Relaxed structures: Im-3m Mo(100) on Pm-3m TiTc(100)

1 cell of Mo(100) on 1 of TiTc(100), with [010] along [010]; the film is strained by −1.9% and −1.9% in the plane and +1.3% along its normal. The learned potential PET-MAD placed the film on the substrate, for up to three pairs of terminations. DFT then relaxed up to 6 Å on each side of the interface, with the rest of the substrate held and the rest of the film rigid, and the same atoms of each slab alone.

The interface (Mo8Tc4Ti4), relaxed in r2SCAN+rVV10:
16
Lattice="3.088 0 0 0 3.088 0 0 0 38.4" pbc="T T F"
Ti 0.009 3.086 7.624
Tc 1.55 1.543 8.911
Ti 0.004 0.001 10.547
Tc 1.547 1.544 12.039
Ti 0.002 3.088 13.599
Tc 1.545 1.544 15.163
Ti 3.088 0 16.639
Tc 1.543 1.544 18.28
Mo 3.087 0 19.768
Mo 1.541 1.544 21.403
Mo 3.085 0 22.964
Mo 1.54 1.544 24.566
Mo 3.083 0 26.158
Mo 1.541 1.545 27.719
Mo 3.086 3.088 29.395
Mo 1.55 1.546 30.799

The strained slab of Im-3m Mo(100) alone (Mo8), relaxed in r2SCAN+rVV10:
8
Lattice="3.088 0 0 0 3.088 0 0 0 24" pbc="T T F"
Mo 3.084 0.006 6.607
Mo 1.536 1.548 8.003
Mo 3.08 0.004 9.651
Mo 1.536 1.548 11.199
Mo 3.08 0.004 12.805
Mo 1.537 1.549 14.367
Mo 3.083 0.004 16.043
Mo 1.546 1.55 17.447
